Relaxed structures from a DFT study of these cases:
- HfCl4 adsorbed on a full inhibitor layer of benzenethiol (bound by PhSH + OH* → C6H5S* + H2O; 4.2 per nm²) on amorphous HfO2 with 6.7 OH per nm²
- the reaction [C6H5S]* + HfCl4 → Cl* + [C6H5S]HfCl3 at a full inhibitor layer of benzenethiol (bound by PhSH + OH* → C6H5S* + H2O; 4.2 per nm²) on amorphous HfO2 with 6.7 OH per nm²
- the reaction HfCl4 → HfCl3* + Cl* at a full inhibitor layer of benzenethiol (bound by PhSH + OH* → C6H5S* + H2O; 4.2 per nm²) on amorphous HfO2 with 6.7 OH per nm²
- the reaction O-H* + HfCl4 → O-HfCl3* + HCl at a full inhibitor layer of benzenethiol (bound by PhSH + OH* → C6H5S* + H2O; 4.2 per nm²) on amorphous HfO2 with 6.7 OH per nm²
- HfCl4 adsorbed on a full inhibitor layer of benzenethiol (bound by PhSH + OH* → C6H5S* + H2O; 4.2 per nm²), less one molecule per cell, on amorphous HfO2 with 6.7 OH per nm²
- the reaction [C6H5S]* + HfCl4 → Cl* + [C6H5S]HfCl3 at a full inhibitor layer of benzenethiol (bound by PhSH + OH* → C6H5S* + H2O; 4.2 per nm²), less one molecule per cell, on amorphous HfO2 with 6.7 OH per nm²
- the reaction HfCl4 → HfCl3* + Cl* at a full inhibitor layer of benzenethiol (bound by PhSH + OH* → C6H5S* + H2O; 4.2 per nm²), less one molecule per cell, on amorphous HfO2 with 6.7 OH per nm²
- the reaction O-H* + HfCl4 → O-HfCl3* + HCl at a full inhibitor layer of benzenethiol (bound by PhSH + OH* → C6H5S* + H2O; 4.2 per nm²), less one molecule per cell, on amorphous HfO2 with 6.7 OH per nm²

They can include metastable forms and reference structures, such as a clean host or a free molecule. Learned potentials proposed many of the starting structures, and made any amorphous part.

A slab (C24H30Hf28O59S4), relaxed in r2SCAN+rVV10 with the first 49 atoms held:
145
Lattice="11.0452 0 0 -0.3012 10.8186 0 0 0 30" pbc="T T F"
H 3.936 6.808 6
O 4.147 7.473 6.655
H 0.503 1.544 7.021
H 2.618 3.776 7.005
O 1.034 0.885 7.479
O 1.971 3.436 7.627
H 6.892 8.544 7.691
O 1.544 9.102 7.87
O 9.528 8.735 8.066
Hf 3.057 7.979 8.209
H 4.377 10.627 8.22
O 2.018 6.307 8.3
O 4.565 9.685 8.312
O 6.901 8.257 8.61
Hf -0.088 9.996 8.559
O 10.165 4.413 8.75
Hf 2.333 1.742 8.914
O 4.261 1.958 8.916
Hf 1.026 4.792 8.981
H 6.879 6.044 8.958
O 9.872 0.572 9.287
O 6.962 5.309 9.578
O 7.571 2.533 9.751
Hf 8.725 8.243 9.782
O 1.72 0.124 9.932
Hf 5.617 9.168 10.042
O 1.548 3.061 10.13
Hf 8.717 4.309 10.109
O 3.958 7.954 10.117
Hf 5.618 2.347 10.356
O 9.403 6.454 10.389
O 10.53 9.066 10.431
O 5.564 0.263 10.567
Hf 8.797 1.012 10.78
O 7.66 9.826 10.836
O 0.983 5.385 10.872
O 5.046 4.194 10.951
O 6.887 7.56 10.973
O 9.74 2.813 11.216
Hf 6.206 5.764 11.69
O 1.466 8.172 11.661
Hf 0.733 10.249 11.7
Hf -0.152 6.857 11.828
Hf 0.517 3.438 11.92
O 7.726 4.499 11.956
O 4.279 2.079 12.061
O 6.846 1.814 12.203
Hf 3.387 7.977 12.179
O 5.192 9.052 12.168
O 9.993 0.191 12.249
O 1.022 1.505 12.359
O 4.179 6.145 12.353
O 10.284 5.042 12.607
O 2.814 10.206 12.596
Hf 5.137 0.305 12.688
Hf 7.379 8.697 12.749
Hf 4.003 3.95 12.763
O 9.407 8.126 12.814
O 2.035 4.108 13.158
O 6.843 6.866 13.428
O 5.776 4.361 13.546
O 6.673 10.443 13.531
Hf 7.434 3.173 13.58
O 0.448 9.914 13.724
O 0.391 6.859 13.924
Hf 10.803 1.077 13.992
O -0.042 3.156 14.229
O 2.974 8.101 14.244
O 8.856 1.774 14.258
O 3.828 2.812 14.564
Hf 10.26 5.151 14.6
O 4.456 0.141 14.669
H 5.537 5.26 14.727
O 8.277 4.744 14.827
Hf 10.152 8.607 14.76
Hf 2.241 10.097 14.761
O 7.886 8.725 14.933
O 6.482 1.907 14.98
Hf 7.902 0.226 15.148
O 1.583 1.218 15.08
Hf 1.9 3.369 15.104
O 3.178 5.195 15.305
Hf 7.504 6.679 15.349
O 9.595 10.537 15.346
Hf 1.903 6.842 15.418
O 5.653 5.788 15.582
O 9.527 6.841 15.645
O 0.766 5.01 15.871
O 0.929 8.629 15.855
Hf 4.728 1.756 15.962
H 8.788 2.437 16.575
O 3.057 3.123 16.93
Hf 4.287 5.13 16.995
O 5.515 3.408 17.093
H 6.474 3.52 17.157
O 3.082 6.893 17.154
S 3.152 10.609 17.243
H 0.242 10.399 17.341
S 6.895 0.271 17.5
C 8.525 2.572 17.62
H 2.748 2.93 17.831
H 9.725 4.347 17.785
S 6.571 6.626 17.774
H 3.025 7.47 17.93
C 0.874 0.181 18.177
C 7.666 1.678 18.272
C 9.055 3.664 18.301
C 2.235 0.433 18.355
H 8.332 8.858 18.38
H 9.946 0.495 18.932
C 11.001 0.69 19.084
C 7.225 7.251 19.287
C 8.059 8.37 19.308
C 2.66 1.198 19.445
S 3.797 4.75 19.488
H 3.717 1.397 19.586
C 7.358 1.901 19.618
C 8.739 3.882 19.635
H 0.919 4.896 19.617
C 1.309 5.877 19.868
C 2.693 6.07 19.904
H 6.695 1.213 20.129
H 10.419 6.784 20.085
C 0.447 6.935 20.129
C 0.375 1.453 20.17
H 9.142 4.739 20.161
C 3.196 7.337 20.227
C 1.729 1.71 20.344
C 7.889 2.996 20.287
H 4.269 7.491 20.263
C 0.95 8.196 20.431
H 6.215 5.764 20.463
C 6.868 6.629 20.487
C 2.326 8.392 20.483
C 8.507 8.874 20.522
H 9.138 9.755 20.532
H 0.278 9.023 20.62
H 2.725 9.372 20.715
H 10.693 1.855 20.865
H 2.073 2.323 21.168
H 7.627 3.161 21.326
C 7.334 7.136 21.693
C 8.151 8.261 21.718
H 7.049 6.65 22.619
H 8.507 8.658 22.661

A slab (C24Cl4H30Hf29O59S4), relaxed in r2SCAN+rVV10 with the first 49 atoms held:
150
Lattice="11.0452 0 0 -0.3012 10.8186 0 0 0 30" pbc="T T F"
H 3.936 6.808 6
O 4.147 7.473 6.655
H 0.503 1.544 7.021
H 2.618 3.776 7.005
O 1.034 0.885 7.479
O 1.971 3.436 7.627
H 6.892 8.544 7.691
O 1.544 9.102 7.87
O 9.528 8.735 8.066
Hf 3.057 7.979 8.209
H 4.377 10.627 8.22
O 2.018 6.307 8.3
O 4.565 9.685 8.312
O 6.901 8.257 8.61
Hf -0.088 9.996 8.559
O 10.165 4.413 8.75
Hf 2.333 1.742 8.914
O 4.261 1.958 8.916
Hf 1.026 4.792 8.981
H 6.879 6.044 8.958
O 9.872 0.572 9.287
O 6.962 5.309 9.578
O 7.571 2.533 9.751
Hf 8.725 8.243 9.782
O 1.72 0.124 9.932
Hf 5.617 9.168 10.042
O 1.548 3.061 10.13
Hf 8.717 4.309 10.109
O 3.958 7.954 10.117
Hf 5.618 2.347 10.356
O 9.403 6.454 10.389
O 10.53 9.066 10.431
O 5.564 0.263 10.567
Hf 8.797 1.012 10.78
O 7.66 9.826 10.836
O 0.983 5.385 10.872
O 5.046 4.194 10.951
O 6.887 7.56 10.973
O 9.74 2.813 11.216
Hf 6.206 5.764 11.69
O 1.466 8.172 11.661
Hf 0.733 10.249 11.7
Hf -0.152 6.857 11.828
Hf 0.517 3.438 11.92
O 7.726 4.499 11.956
O 4.279 2.079 12.061
O 6.846 1.814 12.203
Hf 3.387 7.977 12.179
O 5.192 9.052 12.168
O 9.98 0.189 12.259
O 0.997 1.509 12.341
O 4.16 6.139 12.359
O 2.819 10.215 12.591
Hf 5.135 0.302 12.686
O 10.304 5.039 12.65
Hf 7.389 8.709 12.743
Hf 3.987 3.936 12.764
O 9.431 8.118 12.807
O 2.026 4.061 13.214
O 6.819 6.892 13.414
O 5.768 4.36 13.526
O 6.675 10.454 13.529
Hf 7.45 3.182 13.564
O 0.451 9.916 13.713
Hf 10.808 1.09 13.992
O 0.426 6.816 13.966
O 8.886 1.813 14.229
O 2.987 8.117 14.23
O -0.013 3.176 14.322
O 3.865 2.837 14.599
H 5.524 5.282 14.645
O 4.466 0.182 14.675
O 8.249 4.83 14.674
Hf 10.247 5.129 14.657
Hf 10.151 8.618 14.758
Hf 2.248 10.139 14.75
O 7.916 8.729 14.889
O 1.664 1.204 14.97
O 6.552 1.941 15.014
Hf 7.929 0.247 15.126
Hf 1.921 3.295 15.195
Hf 7.493 6.689 15.325
O 9.613 10.554 15.338
O 3.079 5.173 15.399
Hf 1.929 6.943 15.438
O 5.607 5.826 15.5
O 9.518 6.855 15.614
O 0.952 8.689 15.849
Hf 4.816 1.774 15.989
O 0.71 5.06 16.141
Hf 4.311 5.157 16.95
O 3.245 3.092 16.966
O 3.315 7.099 16.991
O 5.624 3.476 17.105
H 6.579 3.629 17.113
S 3.193 10.642 17.218
S 6.399 10.696 17.275
Cl 0.535 2.365 17.476
Cl 8.954 4.263 17.477
H 3.534 7.884 17.506
S 6.44 6.729 17.739
H 2.825 2.753 17.77
H 9.461 0.414 18.133
Hf 0.165 4.729 18.211
H 1.063 9.166 18.354
Cl -0.148 7.036 18.501
C 2.58 0.069 18.706
C 7.393 0.678 18.695
C 8.769 0.764 18.892
H 7.695 8.965 19.007
S 2.779 4.948 19.121
C 1.308 9.952 19.053
H 4.55 7.277 19.24
H 3.646 1.844 19.347
C 7.217 6.897 19.315
H 5.45 0.976 19.553
C 2.894 1.101 19.593
C 6.515 1.098 19.694
C 7.731 8.134 19.698
H 6.871 4.849 19.889
C 9.252 1.29 20.081
C 3.863 7.322 20.073
H 10.32 1.369 20.22
C 7.256 5.816 20.195
C 2.891 6.339 20.247
C 0.684 10.026 20.288
Cl 10.725 4.103 20.445
H -0.051 9.272 20.549
C 2.245 1.184 20.82
H 4.765 9.104 20.835
C 7.011 1.624 20.879
C 8.271 8.293 20.967
C 3.995 8.356 20.992
C 8.382 1.724 21.074
C 1.303 0.229 21.178
H 8.652 9.266 21.259
C 2.058 6.395 21.365
H 2.482 2.004 21.488
H 1.309 5.633 21.521
C 7.802 5.986 21.46
H 6.319 1.946 21.649
C 8.306 7.221 21.851
H 8.778 2.145 21.99
H 0.81 0.287 22.141
H 7.84 5.141 22.138
C 3.157 8.419 22.096
C 2.194 7.434 22.276
H 8.725 7.346 22.843
H 3.254 9.229 22.809
H 1.536 7.467 23.136

A slab (C24H30Hf28O59S4), relaxed in r2SCAN+rVV10 with the first 49 atoms held:
145
Lattice="11.0452 0 0 -0.3012 10.8186 0 0 0 30" pbc="T T F"
H 3.936 6.808 6
O 4.147 7.473 6.655
H 0.503 1.544 7.021
H 2.618 3.776 7.005
O 1.034 0.885 7.479
O 1.971 3.436 7.627
H 6.892 8.544 7.691
O 1.544 9.102 7.87
O 9.528 8.735 8.066
Hf 3.057 7.979 8.209
H 4.377 10.627 8.22
O 2.018 6.307 8.3
O 4.565 9.685 8.312
O 6.901 8.257 8.61
Hf -0.088 9.996 8.559
O 10.165 4.413 8.75
Hf 2.333 1.742 8.914
O 4.261 1.958 8.916
Hf 1.026 4.792 8.981
H 6.879 6.044 8.958
O 9.872 0.572 9.287
O 6.962 5.309 9.578
O 7.571 2.533 9.751
Hf 8.725 8.243 9.782
O 1.72 0.124 9.932
Hf 5.617 9.168 10.042
O 1.548 3.061 10.13
Hf 8.717 4.309 10.109
O 3.958 7.954 10.117
Hf 5.618 2.347 10.356
O 9.403 6.454 10.389
O 10.53 9.066 10.431
O 5.564 0.263 10.567
Hf 8.797 1.012 10.78
O 7.66 9.826 10.836
O 0.983 5.385 10.872
O 5.046 4.194 10.951
O 6.887 7.56 10.973
O 9.74 2.813 11.216
Hf 6.206 5.764 11.69
O 1.466 8.172 11.661
Hf 0.733 10.249 11.7
Hf -0.152 6.857 11.828
Hf 0.517 3.438 11.92
O 7.726 4.499 11.956
O 4.279 2.079 12.061
O 6.846 1.814 12.203
Hf 3.387 7.977 12.179
O 5.192 9.052 12.168
O 9.992 0.191 12.25
O 1.023 1.505 12.359
O 4.177 6.144 12.354
O 10.284 5.042 12.607
O 2.814 10.206 12.593
Hf 5.131 0.303 12.688
Hf 7.377 8.703 12.748
Hf 4.002 3.95 12.761
O 9.405 8.122 12.81
O 2.035 4.112 13.16
O 6.82 6.874 13.43
O 5.78 4.346 13.538
O 6.665 10.444 13.532
Hf 7.444 3.163 13.581
O 0.451 9.916 13.724
O 0.388 6.863 13.925
Hf 10.804 1.079 13.994
O -0.04 3.159 14.229
O 2.975 8.109 14.248
O 8.861 1.774 14.267
O 3.83 2.823 14.572
Hf 10.257 5.151 14.599
O 4.447 0.148 14.667
H 5.598 5.141 14.743
O 8.281 4.739 14.824
Hf 10.149 8.61 14.757
Hf 2.237 10.105 14.768
O 7.893 8.731 14.918
O 6.49 1.907 14.996
O 1.585 1.225 15.084
Hf 1.9 3.377 15.107
Hf 7.908 0.215 15.152
O 3.179 5.216 15.31
Hf 7.495 6.681 15.338
O 9.604 10.537 15.344
Hf 1.899 6.849 15.412
O 5.707 5.679 15.602
O 9.519 6.842 15.646
O 0.762 5.015 15.874
O 0.926 8.634 15.861
Hf 4.732 1.761 15.962
H 8.773 2.38 16.7
O 3.036 3.172 16.942
Hf 4.291 5.141 17.001
O 5.5 3.396 17.11
H 6.461 3.5 17.16
O 3.042 6.884 17.179
S 3.144 10.632 17.266
H 0.228 10.417 17.423
S 6.904 0.15 17.479
C 8.387 2.532 17.704
S 6.494 6.783 17.709
H 2.743 2.903 17.83
H 9.417 4.4 17.915
H 3.014 7.507 17.912
C 0.872 0.263 18.205
C 7.529 1.597 18.299
H 9.025 8.017 18.339
C 2.235 0.516 18.355
C 8.752 3.685 18.391
H 1.28 5.066 18.399
H 9.951 0.674 18.935
C 11.008 0.875 19.058
C 7.022 7.745 19.081
C 8.324 8.244 19.136
H 10.3 6.13 19.278
C 2.674 1.365 19.377
C 1.316 5.559 19.364
H 3.735 1.555 19.506
S 4.007 4.85 19.532
C 7.08 1.826 19.602
C 8.272 3.924 19.673
C 0.164 6.149 19.869
H 6.429 1.097 20.07
C 0.392 1.746 20.055
C 2.512 5.6 20.092
H 5.115 7.634 20.063
C 6.119 8.037 20.104
C 1.752 1.987 20.213
H 8.539 4.834 20.196
C 8.714 9.04 20.205
H 9.728 9.42 20.241
C 7.445 2.984 20.276
H 10.716 2.238 20.696
H 2.106 2.672 20.974
C 0.166 6.756 21.12
C 6.52 8.836 21.167
C 7.814 9.345 21.22
H 7.063 3.16 21.274
C 2.507 6.222 21.348
H 10.304 7.199 21.511
H 3.427 6.252 21.921
C 1.344 6.784 21.857
H 5.813 9.064 21.956
H 8.122 9.972 22.049
H 1.362 7.251 22.835

A slab (C24Cl3H29Hf29O59S4), relaxed in r2SCAN+rVV10 with the first 49 atoms held:
148
Lattice="11.0452 0 0 -0.3012 10.8186 0 0 0 30" pbc="T T F"
H 3.936 6.808 6
O 4.147 7.473 6.655
H 0.503 1.544 7.021
H 2.618 3.776 7.005
O 1.034 0.885 7.479
O 1.971 3.436 7.627
H 6.892 8.544 7.691
O 1.544 9.102 7.87
O 9.528 8.735 8.066
Hf 3.057 7.979 8.209
H 4.377 10.627 8.22
O 2.018 6.307 8.3
O 4.565 9.685 8.312
O 6.901 8.257 8.61
Hf -0.088 9.996 8.559
O 10.165 4.413 8.75
Hf 2.333 1.742 8.914
O 4.261 1.958 8.916
Hf 1.026 4.792 8.981
H 6.879 6.044 8.958
O 9.872 0.572 9.287
O 6.962 5.309 9.578
O 7.571 2.533 9.751
Hf 8.725 8.243 9.782
O 1.72 0.124 9.932
Hf 5.617 9.168 10.042
O 1.548 3.061 10.13
Hf 8.717 4.309 10.109
O 3.958 7.954 10.117
Hf 5.618 2.347 10.356
O 9.403 6.454 10.389
O 10.53 9.066 10.431
O 5.564 0.263 10.567
Hf 8.797 1.012 10.78
O 7.66 9.826 10.836
O 0.983 5.385 10.872
O 5.046 4.194 10.951
O 6.887 7.56 10.973
O 9.74 2.813 11.216
Hf 6.206 5.764 11.69
O 1.466 8.172 11.661
Hf 0.733 10.249 11.7
Hf -0.152 6.857 11.828
Hf 0.517 3.438 11.92
O 7.726 4.499 11.956
O 4.279 2.079 12.061
O 6.846 1.814 12.203
Hf 3.387 7.977 12.179
O 5.192 9.052 12.168
O 9.992 0.191 12.251
O 4.176 6.148 12.338
O 1.02 1.502 12.366
O 10.293 5.033 12.618
O 2.817 10.209 12.59
Hf 5.115 0.312 12.684
Hf 3.999 3.96 12.763
O 9.4 8.114 12.791
Hf 7.368 8.715 12.755
O 2.033 4.077 13.163
O 5.796 4.373 13.521
O 6.784 6.89 13.465
Hf 7.455 3.154 13.581
O 6.641 10.458 13.558
O 0.444 9.917 13.725
O 0.385 6.858 13.921
Hf 10.811 1.082 14.003
O 8.847 1.744 14.242
O 2.98 8.118 14.234
O -0.034 3.145 14.276
O 3.89 2.826 14.528
Hf 10.278 5.12 14.609
O 4.425 0.245 14.662
Hf 10.139 8.61 14.743
Hf 2.243 10.104 14.748
O 8.304 4.703 14.826
H 5.706 4.965 14.756
O 7.925 8.747 14.881
O 1.612 1.231 15.106
O 6.492 2.006 15.075
Hf 1.976 3.363 15.136
Hf 7.91 0.196 15.166
O 3.243 5.283 15.165
Hf 7.476 6.659 15.34
O 9.604 10.539 15.35
Hf 1.885 6.863 15.384
O 9.49 6.825 15.614
O 5.829 5.404 15.706
O 0.824 5.022 15.865
O 0.918 8.621 15.855
Hf 4.718 1.794 16.021
H 9.031 2.076 16.548
O 3.247 3.245 16.871
Hf 4.223 5.037 16.883
H 6.578 3.598 17.002
S 3.385 10.338 17.048
O 2.945 6.704 17.215
O 5.744 3.354 17.437
S 6.833 0.201 17.487
S 6.244 7.485 17.45
C 9.055 1.925 17.624
H 9.122 7.979 17.59
H 10.907 2.987 17.805
H 3.01 7.355 17.926
C 8.035 1.224 18.287
C 10.118 2.46 18.334
H 1.34 0.687 18.416
C 8.689 8.146 18.567
C 2.598 10.039 18.597
C 7.318 7.97 18.764
Cl 7.941 4.782 18.925
H 1.661 5.638 18.85
H 4.08 8.564 19.063
C 1.495 10.756 19.052
H 10.584 8.582 19.445
C 3.185 9.069 19.415
S 4.443 5.287 19.581
C 9.522 8.475 19.625
C 8.041 1.216 19.695
C 10.169 2.361 19.721
Hf 6.129 3.42 19.65
Cl 4.595 1.648 19.796
C 1.706 5.321 19.884
C 6.797 8.153 20.048
H 7.294 0.631 20.221
H 10.645 5.567 20.184
H 5.741 8.004 20.229
H -0.033 2.769 20.263
C 1.011 10.518 20.332
C 9.112 1.777 20.397
C 2.923 4.973 20.471
C 0.542 5.285 20.642
H 0.457 0.262 20.686
C 2.677 8.819 20.684
C 9 8.651 20.902
C 7.634 8.49 21.104
C 1.595 9.555 21.149
H 3.136 8.061 21.309
H 9.109 1.734 21.479
H 9.654 8.9 21.729
C 2.97 4.557 21.8
Cl 6.598 3.57 21.956
C 0.583 4.884 21.973
H 7.21 8.616 22.094
H 1.206 9.378 22.145
H 3.916 4.287 22.252
C 1.795 4.507 22.54
H 10.716 4.859 22.558
H 1.836 4.182 23.573

A slab (C24Cl4H30Hf29O59S4), relaxed in r2SCAN+rVV10 with the first 49 atoms held:
150
Lattice="11.0452 0 0 -0.3012 10.8186 0 0 0 30" pbc="T T F"
H 3.936 6.808 6
O 4.147 7.473 6.655
H 0.503 1.544 7.021
H 2.618 3.776 7.005
O 1.034 0.885 7.479
O 1.971 3.436 7.627
H 6.892 8.544 7.691
O 1.544 9.102 7.87
O 9.528 8.735 8.066
Hf 3.057 7.979 8.209
H 4.377 10.627 8.22
O 2.018 6.307 8.3
O 4.565 9.685 8.312
O 6.901 8.257 8.61
Hf -0.088 9.996 8.559
O 10.165 4.413 8.75
Hf 2.333 1.742 8.914
O 4.261 1.958 8.916
Hf 1.026 4.792 8.981
H 6.879 6.044 8.958
O 9.872 0.572 9.287
O 6.962 5.309 9.578
O 7.571 2.533 9.751
Hf 8.725 8.243 9.782
O 1.72 0.124 9.932
Hf 5.617 9.168 10.042
O 1.548 3.061 10.13
Hf 8.717 4.309 10.109
O 3.958 7.954 10.117
Hf 5.618 2.347 10.356
O 9.403 6.454 10.389
O 10.53 9.066 10.431
O 5.564 0.263 10.567
Hf 8.797 1.012 10.78
O 7.66 9.826 10.836
O 0.983 5.385 10.872
O 5.046 4.194 10.951
O 6.887 7.56 10.973
O 9.74 2.813 11.216
Hf 6.206 5.764 11.69
O 1.466 8.172 11.661
Hf 0.733 10.249 11.7
Hf -0.152 6.857 11.828
Hf 0.517 3.438 11.92
O 7.726 4.499 11.956
O 4.279 2.079 12.061
O 6.846 1.814 12.203
Hf 3.387 7.977 12.179
O 5.192 9.052 12.168
O 9.972 0.196 12.265
O 0.99 1.505 12.345
O 4.156 6.136 12.367
O 10.263 5.031 12.602
O 2.809 10.211 12.586
Hf 5.148 0.308 12.694
Hf 7.391 8.713 12.748
Hf 3.983 3.921 12.767
O 9.406 8.107 12.851
O 2.037 4.055 13.208
O 6.787 6.892 13.413
O 5.762 4.367 13.54
O 6.694 10.459 13.526
Hf 7.426 3.183 13.564
O 0.423 9.881 13.72
O 0.376 6.801 13.939
Hf 10.799 1.09 13.993
O 3.014 8.109 14.223
O 8.886 1.835 14.254
O 0.01 3.22 14.301
O 3.881 2.803 14.606
Hf 10.23 5.106 14.583
O 4.478 0.152 14.665
O 8.239 4.823 14.719
H 5.414 5.3 14.676
Hf 2.26 10.095 14.732
Hf 10.128 8.638 14.818
O 1.678 1.133 14.936
O 6.524 1.909 14.95
O 7.859 8.71 14.921
Hf 7.908 0.275 15.145
Hf 1.965 3.171 15.237
Hf 7.36 6.7 15.323
O 9.585 10.563 15.304
Hf 1.954 6.894 15.411
O 5.47 5.882 15.5
O 2.886 5.06 15.572
O 9.412 6.807 15.688
O 0.929 8.614 15.853
Hf 4.83 1.732 16.023
O 0.444 5.599 16.276
H 6.621 3.67 16.908
O 3.305 2.954 17.027
O 5.671 3.507 16.957
Hf 4.293 5.118 17.077
O 3.167 7.005 17.094
Cl 0.461 2.704 17.196
S 3.278 10.481 17.155
S 6.792 0.214 17.43
H 3.495 7.833 17.471
Hf 10.267 6.305 17.647
S 6.207 6.932 17.737
H 2.763 2.708 17.796
Cl 8.752 4.533 17.827
Cl 9.588 8.608 17.88
H 9.652 0.569 18.05
H 1.189 8.959 18.401
C 7.671 1.192 18.638
C 2.403 10.7 18.678
C 9.056 1.124 18.764
C 1.444 9.769 19.068
H 6.88 9.29 19.213
H 3.808 1.645 19.269
C 6.856 7.154 19.376
H 4.003 7.609 19.43
C 3.048 0.923 19.542
H 5.842 1.972 19.475
S 3.786 4.636 19.478
C 6.918 1.913 19.568
Cl 0.475 6.209 19.605
C 9.682 1.783 19.817
H 6.865 5.057 19.843
H 10.76 1.744 19.89
C 7.071 8.443 19.858
C 7.069 6.055 20.206
C 0.823 9.887 20.303
C 3.812 7.268 20.437
C 7.553 2.551 20.623
H 0.078 9.155 20.59
C 3.69 5.904 20.703
C 2.422 1.036 20.776
C 8.937 2.488 20.752
C 1.462 0.108 21.163
C 7.524 8.633 21.155
H 3.812 9.252 21.228
H 6.953 3.099 21.341
H 2.692 1.86 21.427
C 7.512 6.255 21.507
C 3.713 8.198 21.461
H 7.692 9.642 21.515
H 9.434 3 21.567
C 3.463 5.493 22.021
C 7.747 7.539 21.984
H 0.975 0.197 22.126
H 3.364 4.436 22.235
H 7.672 5.399 22.151
C 3.485 7.786 22.768
C 3.36 6.428 23.041
H 8.094 7.686 22.999
H 3.405 8.515 23.565
H 3.181 6.09 24.055

A slab (C24Cl4H30Hf29O59S4), relaxed in r2SCAN+rVV10 with the first 49 atoms held:
150
Lattice="11.0452 0 0 -0.3012 10.8186 0 0 0 30" pbc="T T F"
H 3.936 6.808 6
O 4.147 7.473 6.655
H 0.503 1.544 7.021
H 2.618 3.776 7.005
O 1.034 0.885 7.479
O 1.971 3.436 7.627
H 6.892 8.544 7.691
O 1.544 9.102 7.87
O 9.528 8.735 8.066
Hf 3.057 7.979 8.209
H 4.377 10.627 8.22
O 2.018 6.307 8.3
O 4.565 9.685 8.312
O 6.901 8.257 8.61
Hf -0.088 9.996 8.559
O 10.165 4.413 8.75
Hf 2.333 1.742 8.914
O 4.261 1.958 8.916
Hf 1.026 4.792 8.981
H 6.879 6.044 8.958
O 9.872 0.572 9.287
O 6.962 5.309 9.578
O 7.571 2.533 9.751
Hf 8.725 8.243 9.782
O 1.72 0.124 9.932
Hf 5.617 9.168 10.042
O 1.548 3.061 10.13
Hf 8.717 4.309 10.109
O 3.958 7.954 10.117
Hf 5.618 2.347 10.356
O 9.403 6.454 10.389
O 10.53 9.066 10.431
O 5.564 0.263 10.567
Hf 8.797 1.012 10.78
O 7.66 9.826 10.836
O 0.983 5.385 10.872
O 5.046 4.194 10.951
O 6.887 7.56 10.973
O 9.74 2.813 11.216
Hf 6.206 5.764 11.69
O 1.466 8.172 11.661
Hf 0.733 10.249 11.7
Hf -0.152 6.857 11.828
Hf 0.517 3.438 11.92
O 7.726 4.499 11.956
O 4.279 2.079 12.061
O 6.846 1.814 12.203
Hf 3.387 7.977 12.179
O 5.192 9.052 12.168
O 9.972 0.196 12.267
O 0.987 1.508 12.351
O 4.153 6.133 12.363
O 10.278 5.03 12.615
O 2.808 10.21 12.586
Hf 5.151 0.308 12.693
Hf 7.391 8.715 12.745
Hf 3.983 3.921 12.767
O 9.406 8.103 12.853
O 2.036 4.044 13.212
O 6.765 6.904 13.411
O 5.761 4.366 13.543
O 6.698 10.46 13.521
Hf 7.429 3.185 13.561
O 0.422 9.88 13.717
Hf 10.802 1.089 13.998
O 0.373 6.807 13.959
O 3.008 8.102 14.225
O 8.892 1.837 14.254
O 0.012 3.224 14.342
O 3.887 2.804 14.609
Hf 10.231 5.112 14.6
O 4.483 0.149 14.663
O 8.235 4.853 14.667
H 5.422 5.286 14.694
Hf 2.263 10.092 14.73
Hf 10.132 8.632 14.818
O 1.678 1.127 14.94
O 6.53 1.902 14.941
O 7.862 8.713 14.918
Hf 7.914 0.274 15.141
Hf 1.973 3.162 15.243
Hf 7.352 6.704 15.314
O 9.591 10.56 15.309
Hf 1.954 6.909 15.446
O 5.472 5.871 15.517
O 2.861 5.055 15.596
O 9.395 6.811 15.704
O 0.937 8.638 15.855
Hf 4.844 1.728 16.019
O 0.431 5.643 16.317
O 5.688 3.5 16.935
H 6.636 3.68 16.884
O 3.335 2.954 17.042
Hf 4.29 5.086 17.082
O 3.215 7.009 17.094
Cl 0.534 2.697 17.243
S 3.291 10.489 17.156
S 6.813 0.215 17.429
H 3.606 7.808 17.475
Cl 8.795 4.363 17.582
Hf 10.202 6.257 17.67
H 2.77 2.692 17.789
S 6.244 6.895 17.761
Cl 9.611 8.578 17.926
H 9.668 0.521 18.079
H 1.114 9.056 18.339
C 7.696 1.21 18.62
C 2.406 10.728 18.669
C 9.078 1.117 18.764
C 1.397 9.838 19.028
H 3.873 1.617 19.3
C 6.99 7.242 19.336
H 6.338 9.281 19.313
H 5.88 2.086 19.393
C 6.951 1.991 19.508
S 3.804 4.651 19.492
H 2.912 7.456 19.495
C 3.079 0.925 19.552
Cl 0.426 6.036 19.612
H 7.667 5.233 19.709
C 9.707 1.803 19.796
C 6.913 8.536 19.845
H 10.783 1.746 19.883
C 7.682 6.26 20.046
C 0.759 9.967 20.254
C 3.522 7.28 20.37
C 7.59 2.658 20.544
H -0.028 9.268 20.515
C 4.056 6.011 20.598
C 8.969 2.565 20.693
C 2.433 1.053 20.776
C 7.593 8.867 21.008
C 1.428 0.162 21.134
H 3.325 9.287 21.084
H 6.999 3.259 21.226
C 8.358 6.6 21.214
C 3.739 8.305 21.281
H 2.723 1.858 21.44
H 7.541 9.884 21.379
H 9.472 3.093 21.495
H 8.908 5.834 21.748
C 8.338 7.906 21.684
C 4.784 5.783 21.768
H 5.193 4.797 21.952
H 0.927 0.26 22.089
C 4.475 8.077 22.437
H 8.88 8.169 22.585
C 4.99 6.809 22.679
H 4.647 8.882 23.142
H 5.569 6.617 23.576
